Relaxed point defects in Ag4CdGe2S7 (Cc)

Each is one defect in a periodic cell, named by the atoms that it adds and removes. Nearby atoms may have rearranged, and its site needn't be the most stable one. Unless it was free, the lattice is the bulk crystal's, which may come from another functional.

Ag in place of one S atom (Ag25Cd6Ge12S41, charge +1), loosely relaxed in r2SCAN:
84
Lattice="-0.6033 0 10.5685 8.7842 -10.2547 -0.011 8.7842 10.2547 -0.011" pbc="T T T"
S 2.835 -2.379 0.317
S 11.748 1.09 0.296
S 11.608 -5.811 0.368
Ag 12.583 -1.293 0.693
Ag 3.842 2.115 0.686
Ag 12.601 5.559 0.691
S 6.732 -1.289 1.074
S 15.605 2.138 1.076
S 6.754 5.566 1.119
S 10.594 -2.589 1.582
Cd 7.355 7.999 1.64
Cd 7.436 -5.699 1.678
S 1.839 0.824 1.662
Cd 7.44 1.099 1.695
S 10.645 4.263 1.662
Ge 11.063 -4.665 2.144
Ge 2.265 -1.285 2.117
Ge 11.157 2.171 2.102
S 5.447 -4.406 2.634
S 14.2 -0.954 2.619
S 5.478 2.436 2.643
Ge 5.935 -2.261 2.896
Ge 14.789 1.171 2.902
Ge 5.948 4.59 2.942
S 9.498 1.118 3.178
S 9.351 8.033 3.207
S 9.388 -5.612 3.284
Ag 9.883 -1.478 3.637
Ag 9.71 5.509 3.591
Ag 9.924 -8.208 3.693
S 12.846 -4.603 3.684
S 4.017 -1.294 3.705
S 12.913 2.261 3.655
Ag 3.988 1.156 4.211
S 7.54 -8.799 4.493
S 7.473 -1.794 4.467
S 7.42 4.869 4.594
Ag 13.338 -2.269 4.716
Ag 13.369 4.582 4.742
Ag 8.981 2.962 4.775
Ag 8.462 -4.044 5.169
Ag 8.468 9.475 5.18
S 11.331 -1.064 5.629
S 11.284 5.653 5.596
S 2.602 2.441 5.738
Ag 12.319 1.26 5.913
Ag 12.3 -5.413 6.048
Ag 3.417 -2.271 6.024
S 6.503 -5.556 6.383
S 15.264 -2.133 6.356
Cd 7.173 -8.009 6.906
Cd 7.213 -1.704 6.948
S 1.524 -0.847 6.907
Ag 7.827 1.442 6.859
S 10.235 -4.223 6.958
S 10.27 2.463 6.962
Cd 7.013 5.7 7.02
Ge 10.797 -2.156 7.443
Ge 10.719 4.607 7.43
Ge 2.035 1.217 7.468
S 13.939 0.985 7.831
S 5.071 -2.509 7.914
Ge 5.727 2.193 8.019
S 5.097 4.389 7.955
Ge 5.626 -4.655 8.215
Ge 14.449 -1.153 8.173
S 9.112 -8.05 8.525
S 9.08 -1.094 8.484
S 9.079 5.63 8.518
Ag 9.466 8.229 8.903
Ag 9.462 -5.482 8.957
S 12.571 -2.239 8.955
S 3.805 1.181 8.954
S 12.522 4.545 8.952
Ag 9.332 1.552 9.253
S 7.146 -4.849 9.828
S 7.163 8.824 9.804
S 7.015 2.114 9.944
Ag 13.155 2.244 9.944
Ag 13.007 -4.619 10.024
Ag 4.196 -1.094 10.004
Ag 8.152 -2.603 10.414
Ag 8.196 -9.467 10.463
Ag 8.19 4.261 10.508

Ag in place of one S atom (Ag25Cd6Ge12S41, charge +3), relaxed in r2SCAN:
84
Lattice="-0.6033 0 10.5685 8.7842 -10.2547 -0.011 8.7842 10.2547 -0.011" pbc="T T T"
Ag 8.774 4.37 0.047
S 11.666 -5.816 0.336
S 2.82 -2.376 0.259
S 11.777 1.069 0.29
Ag 12.599 -1.313 0.722
Ag 12.553 5.575 0.717
Ag 3.671 2.062 0.784
S 6.764 -1.299 1.022
S 15.611 2.118 1.057
S 6.74 5.607 1.148
S 10.628 -2.622 1.593
Cd 7.381 8.07 1.606
Cd 7.427 -5.728 1.665
S 1.752 0.79 1.69
Cd 7.543 1.021 1.686
S 10.628 4.255 1.71
Ge 11.086 -4.7 2.134
Ge 2.271 -1.334 2.091
Ge 11.206 2.165 2.093
S 5.553 2.408 2.497
S 5.46 -4.41 2.608
S 14.216 -0.963 2.631
Ge 5.944 -2.268 2.848
Ge 14.801 1.166 2.892
Ge 5.949 4.56 2.94
S 9.581 1.057 3.155
S 9.359 7.989 3.194
S 9.415 -5.671 3.251
Ag 9.617 5.479 3.644
S 12.841 -4.678 3.712
Ag 9.884 -1.578 3.674
S 4.02 -1.296 3.658
S 12.945 2.291 3.651
Ag 9.973 -8.249 3.785
Ag 4.085 1.179 4.099
S 7.452 -1.737 4.414
S 7.57 -8.825 4.478
Ag 4.605 -5.613 4.749
Ag 13.329 -2.327 4.688
S 7.377 4.674 4.671
Ag 9.005 2.836 4.774
Ag 8.549 -4.013 5.023
Ag 8.509 9.446 5.159
S 11.349 -1.092 5.616
S 11.271 5.641 5.585
S 2.769 2.403 5.737
Ag 12.329 1.225 5.854
Ag 3.457 -2.302 5.959
Ag 12.18 -5.374 6.085
S 15.269 -2.109 6.305
S 6.508 -5.518 6.376
Cd 7.143 -7.97 6.848
Cd 7.31 -2.057 6.891
S 1.578 -0.871 6.877
S 10.163 -4.219 6.97
S 10.282 2.461 6.992
Cd 7.005 5.778 7.017
Ag 7.793 2.425 7.25
Ge 10.795 -2.151 7.438
Ge 2.006 1.2 7.425
Ge 10.747 4.611 7.434
S 13.94 1.005 7.792
S 5.083 -2.539 7.88
Ge 14.477 -1.121 8.131
S 4.944 4.617 8.075
Ge 5.588 -4.688 8.223
Ge 5.444 2.466 8.308
S 9.11 -8.028 8.456
S 9.033 -1.214 8.482
S 9.049 5.585 8.514
Ag 9.461 8.169 8.822
S 12.57 -2.151 8.938
Ag 9.447 -5.475 9.001
S 3.743 1.166 9.045
S 12.495 4.522 8.983
Ag 9.33 1.212 9.261
S 7.124 -4.878 9.821
S 7.188 8.84 9.756
S 7.063 2.221 9.88
Ag 13.175 2.211 9.918
Ag 4.242 -1.213 9.953
Ag 12.931 -4.334 10.155
Ag 8.181 -9.418 10.409
Ag 8.156 -2.667 10.477

Ag in place of one S atom (Ag25Cd6Ge12S41, charge -1), loosely relaxed in r2SCAN:
84
Lattice="-0.6033 0 10.5685 8.7842 -10.2547 -0.011 8.7842 10.2547 -0.011" pbc="T T T"
Ag 8.831 4.466 0.031
S 2.802 -2.269 0.234
S 11.629 -5.756 0.309
S 11.677 1.099 0.345
Ag 12.59 -1.261 0.628
Ag 12.621 5.691 0.591
S 15.53 2.181 1.006
S 6.884 -1.213 1.135
S 6.719 5.591 1.11
Ag 3.631 2.355 1.349
S 1.74 0.836 1.51
Cd 7.541 1.282 1.525
Cd 7.422 -5.654 1.58
Cd 7.382 8.02 1.611
S 10.652 -2.547 1.658
S 10.735 4.348 1.67
Ge 11.097 -4.644 2.128
Ge 2.317 -1.211 2.103
Ge 11.112 2.234 2.12
S 5.455 -4.327 2.54
S 14.204 -0.945 2.572
Ge 14.732 1.204 2.834
S 5.599 2.424 2.768
Ge 5.989 -2.197 2.928
Ge 5.998 4.612 2.97
S 9.406 8.038 3.135
S 9.392 -5.644 3.179
S 9.427 1.275 3.231
Ag 9.852 -8.222 3.563
Ag 9.724 -1.292 3.599
S 4.099 -1.096 3.638
S 12.846 -4.667 3.72
S 12.883 2.261 3.656
Ag 9.828 5.502 3.658
S 7.477 -8.767 4.412
S 7.531 4.92 4.539
Ag 13.311 -2.316 4.649
S 7.496 -2.05 4.55
Ag 13.328 4.62 4.587
Ag 4.544 1.276 5.012
Ag 8.311 9.467 5.023
Ag 8.539 -4.282 5.193
Ag 8.415 2.632 5.23
S 11.31 -1.136 5.582
S 11.391 5.821 5.607
S 2.374 2.237 5.684
Ag 12.245 1.208 5.873
Ag 3.385 -2.003 5.975
Ag 3.546 4.433 6.053
S 6.439 -5.528 6.298
S 15.209 -2.19 6.324
S 6.543 1.325 6.519
Cd 6.949 -8.017 6.792
S 1.288 -0.905 6.758
S 10.373 -4.35 6.913
Cd 7.137 -1.073 6.905
S 10.37 2.598 6.852
Cd 7.097 5.65 6.985
Ge 10.79 -2.255 7.393
Ge 10.814 4.678 7.375
Ge 1.894 1.092 7.604
S 5.142 -2.413 7.807
S 13.824 0.91 7.832
S 5.229 4.29 7.918
Ge 5.677 -4.56 8.134
Ge 14.408 -1.21 8.141
S 8.817 -8.048 8.392
S 9.125 -1.239 8.486
Ge 5.701 2.101 8.55
S 9.146 5.646 8.49
Ag 9.449 -5.621 8.841
Ag 9.653 1.266 8.79
Ag 9.424 8.208 8.791
S 12.554 -2.287 8.943
S 12.601 4.62 8.921
Ag 3.62 1 9.391
S 7.192 -4.78 9.753
S 7.137 8.787 9.764
S 7.573 2.176 9.861
Ag 13.025 2.286 9.898
Ag 4.28 5.555 9.891
Ag 4.459 -1.69 10.122
Ag 8.055 -9.436 10.331
Ag 8.241 -2.61 10.473

Ag in place of one S atom (Ag25Cd6Ge12S41, charge -3), loosely relaxed in r2SCAN:
84
Lattice="-0.6033 0 10.5685 8.7842 -10.2547 -0.011 8.7842 10.2547 -0.011" pbc="T T T"
Ag 8.83 4.583 0.103
S 11.639 -5.821 0.295
S 2.855 -2.384 0.263
S 11.552 0.998 0.323
Ag 12.717 5.608 0.543
Ag 12.558 -1.312 0.593
S 15.485 2.144 1.002
S 6.636 5.588 1.042
S 6.967 -1.258 1.273
Ag 3.59 2.26 1.341
Cd 7.413 -5.634 1.505
S 1.724 0.725 1.507
Cd 7.477 1.281 1.462
S 10.608 -2.589 1.641
Cd 7.437 7.952 1.613
S 10.757 4.286 1.701
Ge 11.077 -4.689 2.093
Ge 2.356 -1.301 2.106
Ge 11.092 2.152 2.114
S 14.193 -1.026 2.486
S 5.447 -4.348 2.582
Ge 14.728 1.123 2.813
S 5.585 2.437 2.783
Ge 5.978 4.623 2.929
Ge 5.986 -2.228 3.023
S 9.369 -5.661 3.148
S 9.489 7.812 3.083
S 9.381 1.247 3.221
Ag 9.869 -8.194 3.497
Ag 9.592 -1.336 3.574
S 4.088 -1.094 3.645
S 12.876 2.176 3.646
S 12.813 -4.697 3.708
Ag 10.32 5.291 3.895
S 7.538 -9.054 4.336
S 7.605 5.161 4.344
Ag 13.271 -2.296 4.577
S 7.448 -2.19 4.7
Ag 13.249 4.631 4.653
Ag 8.262 9.101 4.864
Ag 8.605 2.963 5.019
Ag 8.388 -4.522 5.331
Ag 4.589 1.633 5.395
S 11.262 -1.162 5.53
S 2.254 2.254 5.692
Ag 12.254 1.146 5.902
S 11.51 6.008 5.878
Ag 3.292 -1.578 6.054
Ag 3.507 4.374 6.08
S 6.46 -5.898 6.167
S 15.13 -2.277 6.287
S 6.803 1.684 6.402
Cd 7.075 -8.234 6.728
S 1.037 -0.8 6.793
S 10.404 2.648 6.754
S 10.346 -4.379 6.937
Cd 7.116 -0.762 6.856
Cd 7.272 5.62 6.857
Ge 10.745 -2.267 7.35
Ge 10.919 4.653 7.521
Ge 1.833 1.127 7.683
Ge 5.606 -4.426 7.847
S 13.875 0.822 7.809
S 4.979 -1.477 7.88
S 5.298 4.489 7.852
Ge 14.4 -1.3 8.131
S 9.115 -1.214 8.439
Ge 5.77 2.298 8.439
S 8.789 -8.033 8.51
S 9.164 5.625 8.521
Ag 9.645 1.304 8.675
Ag 3.96 0.647 8.804
Ag 9.549 8.193 8.838
Ag 9.318 -5.553 8.906
S 12.504 -2.303 8.921
S 12.627 4.427 8.967
S 7.063 -4.808 9.733
S 7.146 8.693 9.739
Ag 4.206 5.54 9.816
Ag 12.981 2.049 9.885
S 7.59 2.278 9.873
Ag 8.326 -2.787 10.297
Ag 4.548 -1.74 10.289
Ag 7.995 -9.508 10.367

Ag in place of one S atom (Ag25Cd6Ge12S41, charge +2, atomic moments summing to 0.7 μB), loosely relaxed in r2SCAN:
84
Lattice="-0.6033 0 10.5685 8.7842 -10.2547 -0.011 8.7842 10.2547 -0.011" pbc="T T T"
Ag 8.793 4.327 -0.012
S 11.736 1.084 0.231
S 11.664 -5.81 0.346
S 2.837 -2.37 0.29
Ag 12.561 -1.285 0.716
Ag 12.565 5.576 0.719
Ag 3.775 2.093 0.758
S 6.752 -1.306 1.057
S 15.625 2.103 1.061
S 6.772 5.577 1.173
S 10.612 -2.611 1.602
Cd 7.354 8.054 1.606
Cd 7.43 -5.733 1.664
S 1.815 0.829 1.678
Cd 7.507 1.039 1.697
S 10.631 4.254 1.692
Ge 11.087 -4.689 2.135
Ge 2.276 -1.286 2.097
Ge 11.206 2.164 2.053
S 5.461 -4.42 2.632
S 14.194 -0.965 2.635
S 5.541 2.403 2.597
Ge 5.927 -2.273 2.875
Ge 14.806 1.158 2.9
Ge 5.962 4.562 2.977
S 9.596 1.035 3.118
S 9.351 8.034 3.19
S 9.412 -5.65 3.264
S 12.934 2.273 3.628
Ag 9.654 5.581 3.572
S 12.843 -4.657 3.714
Ag 9.885 -1.577 3.699
S 4.015 -1.298 3.693
Ag 9.966 -8.232 3.766
Ag 4.149 1.162 4.249
S 7.446 -1.72 4.435
S 7.563 -8.804 4.488
Ag 9.038 2.883 4.618
Ag 13.314 -2.318 4.721
S 7.415 4.727 4.674
Ag 4.579 -5.655 4.752
Ag 8.523 -4.03 5.059
Ag 8.5 9.47 5.176
S 11.341 -1.072 5.643
S 11.252 5.61 5.586
S 2.716 2.431 5.74
Ag 12.308 1.262 5.857
Ag 3.433 -2.33 5.983
Ag 12.213 -5.351 6.085
S 15.268 -2.125 6.32
S 6.489 -5.523 6.38
Cd 7.144 -7.977 6.872
Cd 7.295 -2.005 6.923
S 1.567 -0.864 6.887
Ag 7.729 2.063 6.891
S 10.168 -4.202 6.985
S 10.241 2.454 6.972
Cd 6.99 5.739 7.038
Ge 2.032 1.208 7.441
Ge 10.701 4.598 7.439
Ge 10.781 -2.136 7.467
S 13.927 0.994 7.793
S 5.074 -2.536 7.901
Ge 14.455 -1.136 8.138
S 4.99 4.541 8.053
Ge 5.579 -4.685 8.229
Ge 5.591 2.366 8.193
S 9.117 -8.034 8.469
S 9.03 -1.164 8.501
S 9.052 5.625 8.525
Ag 9.475 8.204 8.859
Ag 9.444 -5.48 8.999
S 12.564 -2.181 8.956
S 3.782 1.188 9.003
S 12.486 4.513 8.972
Ag 9.27 1.367 9.191
S 7.117 -4.872 9.828
S 7.174 8.831 9.763
Ag 13.186 2.203 9.93
Ag 4.23 -1.145 9.977
S 7.025 2.181 9.966
Ag 12.994 -4.416 10.145
Ag 8.219 -9.45 10.418
Ag 8.147 -2.65 10.475

Ag in place of one Cd atom (Ag25Cd5Ge12S42, charge -1), relaxed in r2SCAN:
84
Lattice="-0.6033 0 10.5685 8.7842 -10.2547 -0.011 8.7842 10.2547 -0.011" pbc="T T T"
S 11.637 -5.752 0.329
S 2.86 -2.331 0.331
S 11.642 1.096 0.315
Ag 12.551 -1.251 0.682
Ag 3.826 2.154 0.683
Ag 12.572 5.573 0.687
S 6.782 -1.243 1.09
S 15.575 2.148 1.075
S 6.778 5.567 1.093
Cd 7.403 -5.665 1.637
S 10.603 -2.555 1.643
S 1.845 0.857 1.64
S 10.615 4.27 1.621
Ag 7.446 1.166 1.715
Cd 7.408 7.98 1.651
Ge 11.086 -4.637 2.129
Ge 2.314 -1.229 2.14
Ge 11.058 2.174 2.136
S 5.435 -4.389 2.606
S 14.225 -0.959 2.583
S 5.449 2.463 2.584
Ge 5.987 -2.237 2.874
Ge 14.752 1.18 2.902
Ge 5.946 4.567 2.91
S 9.399 -5.644 3.207
S 9.427 1.209 3.247
S 9.408 8.03 3.213
Ag 9.787 -8.208 3.626
Ag 9.758 -1.314 3.616
Ag 9.776 5.448 3.62
S 12.865 -4.563 3.664
S 4.092 -1.188 3.675
S 12.886 2.249 3.663
S 7.491 -8.84 4.522
S 7.479 -2.03 4.523
S 7.471 4.86 4.518
Ag 4.572 1.202 4.648
Ag 13.345 -2.231 4.697
Ag 13.348 4.587 4.698
Ag 8.494 -4.24 5.178
Ag 8.493 2.622 5.163
Ag 8.498 9.442 5.176
S 11.324 -1.083 5.616
S 2.549 2.326 5.617
S 11.326 5.744 5.613
Ag 12.272 -5.58 5.935
Ag 12.263 1.27 5.946
Ag 3.492 -2.164 5.964
S 6.476 1.271 6.327
S 6.477 -5.574 6.374
S 15.26 -2.146 6.363
Cd 7.111 -8.005 6.928
S 10.318 -4.284 6.926
Cd 7.115 -1.145 6.911
S 1.53 -0.869 6.939
S 10.309 2.548 6.943
Cd 7.112 5.667 6.925
Ge 10.776 -2.193 7.417
Ge 2.013 1.22 7.425
Ge 10.774 4.636 7.417
S 5.138 -2.448 7.879
S 13.913 0.965 7.871
S 5.129 4.385 7.86
Ge 5.665 -4.584 8.194
Ge 14.437 -1.176 8.187
Ge 5.702 2.247 8.175
S 9.101 -8.043 8.498
S 9.094 -1.204 8.507
S 9.092 5.622 8.515
Ag 9.481 -5.475 8.924
S 3.791 1.184 8.938
Ag 9.403 1.394 8.949
Ag 9.467 8.19 8.924
S 12.565 -2.249 8.962
S 12.571 4.604 8.953
S 7.185 -4.832 9.801
S 7.105 1.949 9.83
S 7.168 8.835 9.81
Ag 4.281 -1.145 10.011
Ag 13.05 2.264 9.986
Ag 4.277 5.649 9.986
Ag 8.192 -9.455 10.463
Ag 8.122 -2.568 10.503
Ag 8.146 4.152 10.468

Cd in place of one S atom (Ag24Cd7Ge12S41, charge +2), relaxed in r2SCAN:
84
Lattice="-0.6033 0 10.5685 8.7842 -10.2547 -0.011 8.7842 10.2547 -0.011" pbc="T T T"
S 11.657 1.071 0.246
S 2.855 -2.4 0.302
S 11.661 -5.831 0.404
Ag 12.575 -1.258 0.706
Ag 12.545 5.519 0.723
Ag 3.759 2.086 0.885
S 6.718 -1.328 1.033
S 15.607 2.112 1.077
S 6.837 5.563 1.14
Cd 7.508 1.045 1.529
S 10.61 -2.595 1.614
Cd 7.379 8.065 1.601
Cd 7.418 -5.719 1.662
S 1.789 0.743 1.71
S 10.573 4.229 1.679
Ge 2.264 -1.38 2.131
Ge 11.132 2.136 2.076
Ge 11.051 -4.672 2.151
S 5.444 -4.435 2.628
S 14.206 -0.969 2.612
S 5.6 2.426 2.731
Ge 5.966 -2.301 2.882
Ge 14.778 1.163 2.904
Ge 5.96 4.662 2.927
S 9.462 1.07 3.131
S 9.337 7.949 3.214
S 9.38 -5.626 3.282
S 12.892 2.241 3.633
Ag 9.85 -8.187 3.688
S 12.851 -4.613 3.708
Ag 9.896 -1.534 3.707
S 4.019 -1.366 3.698
Ag 9.705 5.421 3.676
Ag 3.791 1.082 4.052
S 7.512 -8.826 4.518
S 7.452 -1.768 4.465
Ag 13.337 -2.253 4.709
S 7.322 4.679 4.739
Ag 9.023 2.836 4.82
Ag 13.373 4.552 4.751
Ag 8.561 -3.997 5.123
Ag 8.529 9.467 5.143
Cd 5.915 2.465 5.483
S 11.311 5.684 5.613
S 11.361 -1.045 5.656
S 2.635 2.468 5.713
Ag 12.297 1.32 5.941
Ag 12.407 -5.419 6.093
Ag 3.488 -2.277 6.068
S 15.283 -2.084 6.329
S 6.505 -5.534 6.396
Cd 7.152 -7.973 6.909
S 10.293 -4.237 6.943
S 1.59 -0.815 6.876
S 10.272 2.517 6.94
Cd 7.374 -2.065 6.975
Cd 7.094 5.853 7.152
Ge 10.774 4.602 7.437
Ge 10.844 -2.16 7.463
Ge 2.043 1.244 7.473
S 13.946 1.007 7.845
S 5.128 -2.531 7.947
Ge 5.609 2.366 8.082
S 5.098 4.583 8.096
Ge 14.477 -1.12 8.164
Ge 5.621 -4.69 8.257
S 9.118 -8.041 8.512
S 9.11 -1.205 8.523
S 9.158 5.644 8.568
Ag 9.536 -5.495 8.95
Ag 9.537 8.248 8.855
S 12.608 -2.19 8.972
S 3.784 1.27 9.003
Ag 9.379 1.387 8.955
S 12.538 4.51 8.993
S 7.087 2.015 9.733
S 7.192 -4.911 9.824
S 7.218 8.806 9.765
Ag 4.179 -1.067 9.965
Ag 13.121 2.173 9.989
Ag 12.988 -4.463 10.184
Ag 8.187 -9.458 10.445
Ag 8.237 4.13 10.425
Ag 8.145 -2.658 10.475

Cd in place of one S atom (Ag24Cd7Ge12S41, charge -2), loosely relaxed in r2SCAN:
84
Lattice="-0.6033 0 10.5685 8.7842 -10.2547 -0.011 8.7842 10.2547 -0.011" pbc="T T T"
Ag 8.894 4.514 0.074
S 11.642 -5.802 0.319
S 2.817 -2.375 0.285
S 11.604 1.019 0.3
Ag 3.96 -4.641 0.528
Ag 12.557 -1.308 0.617
S 15.499 2.168 1.009
S 6.697 5.559 1.052
S 6.959 -1.263 1.266
Cd 7.424 -5.617 1.543
S 1.72 0.742 1.497
Cd 7.494 1.264 1.498
Ag 3.545 2.325 1.47
S 10.602 -2.564 1.646
Cd 7.427 7.953 1.619
S 10.8 4.299 1.678
Ge 11.081 -4.655 2.109
Ge 2.339 -1.281 2.128
Ge 11.122 2.163 2.089
S 14.199 -1.026 2.503
S 5.441 -4.334 2.586
Ge 14.728 1.126 2.801
S 5.602 2.444 2.791
Ge 5.991 4.634 2.94
Ge 5.973 -2.217 3.026
S 9.46 7.876 3.122
S 9.379 -5.62 3.181
S 9.409 1.259 3.205
Ag 9.801 -8.156 3.449
Ag 9.615 -1.33 3.596
S 12.876 2.172 3.643
S 12.831 -4.667 3.706
S 4.084 -1.07 3.669
Ag 10.107 5.319 3.807
S 7.523 -9.005 4.342
S 7.567 5.143 4.413
Ag 13.258 -2.28 4.599
Ag 13.333 4.561 4.631
S 7.448 -2.143 4.691
Ag 8.197 9.167 4.919
Ag 8.63 2.946 5.023
Ag 4.614 1.542 5.247
Ag 8.414 -4.442 5.317
S 11.257 -1.139 5.556
S 2.296 2.236 5.62
S 11.511 5.902 5.751
Ag 12.265 1.17 5.906
Ag 3.289 -1.822 6.02
Ag 3.503 4.414 6.045
S 6.521 -5.881 6.174
S 15.118 -2.271 6.318
S 6.801 1.621 6.381
Cd 7.03 -8.23 6.747
S 1.069 -0.871 6.767
S 10.394 2.629 6.79
S 10.355 -4.371 6.939
Cd 7.109 -0.845 6.905
Cd 7.247 5.646 6.921
Ge 10.751 -2.262 7.366
Ge 1.751 1.115 7.538
Ge 10.926 4.655 7.473
Ge 5.688 -4.427 7.838
S 13.854 0.841 7.839
S 4.92 -1.492 7.913
S 5.267 4.466 7.864
Ge 14.382 -1.281 8.152
Ge 5.848 2.319 8.368
S 8.822 -8.031 8.472
S 9.101 -1.248 8.475
S 9.192 5.634 8.509
Cd 3.93 0.667 8.719
Ag 9.637 1.275 8.698
Ag 9.361 -5.521 8.921
S 12.502 -2.308 8.942
S 12.657 4.494 8.912
Ag 9.502 8.207 8.857
S 7.082 -4.875 9.74
S 7.134 8.73 9.756
S 7.565 2.238 9.86
Ag 12.996 2.169 9.897
Ag 4.23 5.576 9.881
Ag 8.302 -2.829 10.347
Ag 4.516 -1.776 10.333
Ag 7.98 -9.465 10.353

Cd in place of one S atom (Ag24Cd7Ge12S41, charge -4), relaxed in r2SCAN:
84
Lattice="-0.6033 0 10.5685 8.7842 -10.2547 -0.011 8.7842 10.2547 -0.011" pbc="T T T"
Ag 8.799 4.412 0.076
S 11.689 1.05 0.249
S 2.858 -2.351 0.335
S 11.698 -5.882 0.392
Ag 3.975 -4.638 0.594
Ag 12.518 -1.31 0.63
Cd 6.325 1.043 0.763
Ag 3.753 2.023 0.991
S 15.55 2.162 1.074
S 6.682 5.581 1.084
S 7.109 -1.441 1.375
Cd 7.44 -5.606 1.58
S 10.777 4.281 1.628
S 10.613 -2.604 1.683
S 1.667 0.778 1.712
Cd 7.454 7.944 1.654
Ge 11.029 2.125 2.04
Ge 11.119 -4.693 2.152
Ge 2.334 -1.265 2.169
S 14.206 -1.013 2.509
S 5.437 -4.424 2.66
Ge 14.689 1.144 2.843
S 5.565 2.521 2.897
S 9.259 1.296 2.98
Ge 6.008 4.643 2.996
Ge 6 -2.302 3.073
S 9.394 -5.643 3.217
S 9.488 7.829 3.163
Ag 9.494 -1.167 3.476
S 12.803 2.142 3.641
Ag 9.74 -8.192 3.681
S 12.854 -4.585 3.738
S 4.123 -1.099 3.664
Ag 10.255 5.27 3.81
S 16.198 1.273 4.441
S 7.655 5.183 4.411
Ag 13.264 -2.179 4.652
Ag 13.233 4.499 4.688
S 7.441 -2.207 4.769
Ag 8.726 2.886 4.883
Ag 8.353 9.255 4.905
Ag 4.646 1.726 5.2
Ag 8.407 -4.515 5.37
S 11.165 -1.154 5.522
S 2.344 2.306 5.708
S 11.503 5.972 5.808
Ag 12.213 1.127 5.913
Ag 3.375 -1.761 6.032
Ag 3.546 4.492 6.037
S 6.434 -5.834 6.247
S 6.893 1.643 6.23
S 15.16 -2.151 6.317
S 1.162 -0.82 6.826
S 10.392 2.66 6.816
Cd 6.991 -8.166 6.868
Cd 7.05 -0.787 6.906
Cd 7.313 5.74 6.874
S 10.347 -4.378 6.988
Ge 10.72 -2.249 7.369
Ge 10.919 4.686 7.506
Ge 1.903 1.148 7.617
S 5.335 4.57 7.798
Ge 5.706 -4.321 7.912
S 13.795 0.859 7.884
S 4.867 -1.265 7.958
Ge 14.382 -1.252 8.182
Ge 5.802 2.326 8.152
S 8.856 -8.059 8.503
S 9.079 -1.232 8.478
S 9.188 5.648 8.557
Ag 9.572 1.345 8.769
S 12.498 -2.307 8.938
S 12.674 4.579 8.93
Ag 9.552 8.234 8.899
Ag 9.44 -5.585 8.993
Cd 3.888 0.848 9.186
S 7.115 -4.934 9.751
S 7.424 2.196 9.8
S 7.144 8.75 9.781
Ag 4.246 5.498 9.866
Ag 13.075 2.297 9.957
Ag 8.385 -2.894 10.311
Ag 8.109 -9.487 10.421
Ag 4.596 -1.728 10.387

Cd in place of one S atom (Ag24Cd7Ge12S41, charge +1, atomic moments summing to 0.6 μB), relaxed in r2SCAN:
84
Lattice="-0.6033 0 10.5685 8.7842 -10.2547 -0.011 8.7842 10.2547 -0.011" pbc="T T T"
S 11.664 1.096 0.226
S 2.825 -2.376 0.321
S 11.598 -5.769 0.363
Ag 12.566 -1.234 0.714
Ag 3.718 2.146 0.729
Ag 12.564 5.556 0.723
S 6.724 -1.292 1.047
S 15.599 2.134 1.076
S 6.798 5.559 1.137
S 10.604 -2.565 1.637
Cd 7.472 1.116 1.558
Cd 7.367 8.015 1.635
Cd 7.431 -5.707 1.682
S 1.788 0.803 1.713
S 10.599 4.26 1.674
Ge 2.254 -1.308 2.135
Ge 11.137 2.163 2.055
Ge 11.062 -4.648 2.155
S 5.451 -4.408 2.639
S 14.205 -0.957 2.625
S 5.492 2.435 2.566
Ge 5.941 -2.263 2.877
Ge 14.788 1.172 2.906
Ge 5.955 4.593 2.936
S 9.476 1.094 3.115
S 9.352 7.981 3.221
S 9.392 -5.617 3.288
S 12.901 2.257 3.622
S 12.854 -4.617 3.694
Ag 9.886 -1.485 3.718
S 4.021 -1.298 3.702
Ag 9.681 5.419 3.684
Ag 9.944 -8.215 3.755
Ag 4.045 1.158 4.223
S 7.536 -8.794 4.503
S 7.441 -1.746 4.463
S 7.386 4.737 4.648
Ag 13.335 -2.288 4.722
Ag 13.373 4.561 4.751
Ag 8.966 2.8 4.858
Ag 8.53 -3.98 5.109
Ag 8.499 9.48 5.147
Cd 6.553 1.512 5.597
S 11.319 5.701 5.609
S 11.37 -1.04 5.666
S 2.65 2.443 5.763
Ag 12.309 1.33 5.92
Ag 3.456 -2.231 6.049
Ag 12.336 -5.387 6.068
S 15.28 -2.109 6.346
S 6.501 -5.531 6.402
Cd 7.148 -7.985 6.902
S 10.251 -4.209 6.938
S 1.536 -0.829 6.902
S 10.296 2.524 6.942
Cd 7.357 -1.987 6.979
Cd 7.05 5.747 7.045
Ge 10.761 4.622 7.43
Ge 10.832 -2.146 7.474
Ge 2.024 1.227 7.497
S 13.944 0.991 7.835
S 5.114 -2.514 7.927
S 5.081 4.523 8.027
Ge 5.615 2.304 8.054
Ge 14.468 -1.141 8.173
Ge 5.612 -4.67 8.253
S 9.09 -8.038 8.522
S 9.106 -1.17 8.536
S 9.109 5.637 8.527
Ag 9.47 -5.48 8.916
Ag 9.483 8.217 8.877
S 12.594 -2.21 8.983
S 3.751 1.211 9.019
Ag 9.336 1.429 8.954
S 12.526 4.538 8.995
S 7.164 -4.87 9.839
S 7.078 2.056 9.781
S 7.186 8.826 9.8
Ag 4.18 -1.105 9.982
Ag 13.132 2.186 9.966
Ag 13.005 -4.538 10.121
Ag 8.185 -9.454 10.468
Ag 8.149 -2.63 10.493
Ag 8.202 4.197 10.464
